Relaxed structures: BeCd3Te4

In BeCd3Te4, one Cd atom in 12 was replaced by Zn or Ga. All runs used one cell of 32 atoms, in which the atoms and the lattice relaxed.

BeCd3Te4 (P-43m), relaxed in r2SCAN (VASP):
{"group": "P-43m", "cell": {"a": 6.329}, "sites": [["Be", "1a", 0, 0, 0], ["Cd", "3c", 0, 0.5, 0.5], ["Te", "4e", 0.2278, 0.2278, 0.7722]]}

Zn substituting for Cd in BeCd3Te4 (P-43m), 1 in 12, relaxed in r2SCAN (VASP):
{"group": "I-42m", "cell": {"a": 12.578, "c": 12.655}, "sites": [["Be", "8i", 0.2471, 0.2471, 0.4988], ["Cd", "2a", 0, 0, 0], ["Cd", "4c", 0, 0.5, 0], ["Cd", "16j", 0.0004, 0.2475, 0.7492], ["Te", "8i", 0.1289, 0.1289, 0.6084], ["Te", "8i", 0.1379, 0.1379, 0.1126], ["Te", "16j", 0.1361, 0.3636, 0.8849], ["Zn", "2b", 0, 0, 0.5]]}

Zn substituting for Cd in BeCd3Te4 (P-43m), 1 in 12, relaxed in PBEsol (VASP):
{"group": "I-42m", "cell": {"a": 12.457, "c": 12.527}, "sites": [["Be", "8i", 0.2471, 0.2471, 0.4991], ["Cd", "2a", 0, 0, 0], ["Cd", "4c", 0, 0.5, 0], ["Cd", "16j", 0.0004, 0.2475, 0.7492], ["Te", "8i", 0.1292, 0.1292, 0.6084], ["Te", "8i", 0.1379, 0.1379, 0.1125], ["Te", "16j", 0.1362, 0.3635, 0.885], ["Zn", "2b", 0, 0, 0.5]]}

Ga substituting for Cd in BeCd3Te4 (P-43m), 1 in 12, relaxed in r2SCAN (VASP):
{"group": "I-42m", "cell": {"a": 12.671, "c": 12.628}, "sites": [["Be", "8i", 0.2494, 0.2494, 0.9991], ["Cd", "2a", 0, 0, 0], ["Cd", "4c", 0, 0.5, 0], ["Cd", "16j", 0.0003, 0.2494, 0.251], ["Ga", "2b", 0, 0, 0.5], ["Te", "8i", 0.1352, 0.1352, 0.6112], ["Te", "8i", 0.1362, 0.1362, 0.1142], ["Te", "16j", 0.1356, 0.3633, 0.8856]]}

Ga substituting for Cd in BeCd3Te4 (P-43m), 1 in 12, relaxed in PBEsol (VASP):
{"group": "I-42m", "cell": {"a": 12.55, "c": 12.505}, "sites": [["Be", "8i", 0.2494, 0.2494, 0.999], ["Cd", "2a", 0, 0, 0], ["Cd", "4c", 0, 0.5, 0], ["Cd", "16j", 0.0005, 0.2494, 0.251], ["Ga", "2b", 0, 0, 0.5], ["Te", "8i", 0.1353, 0.1353, 0.6111], ["Te", "8i", 0.1363, 0.1363, 0.1142], ["Te", "16j", 0.1356, 0.3631, 0.8857]]}
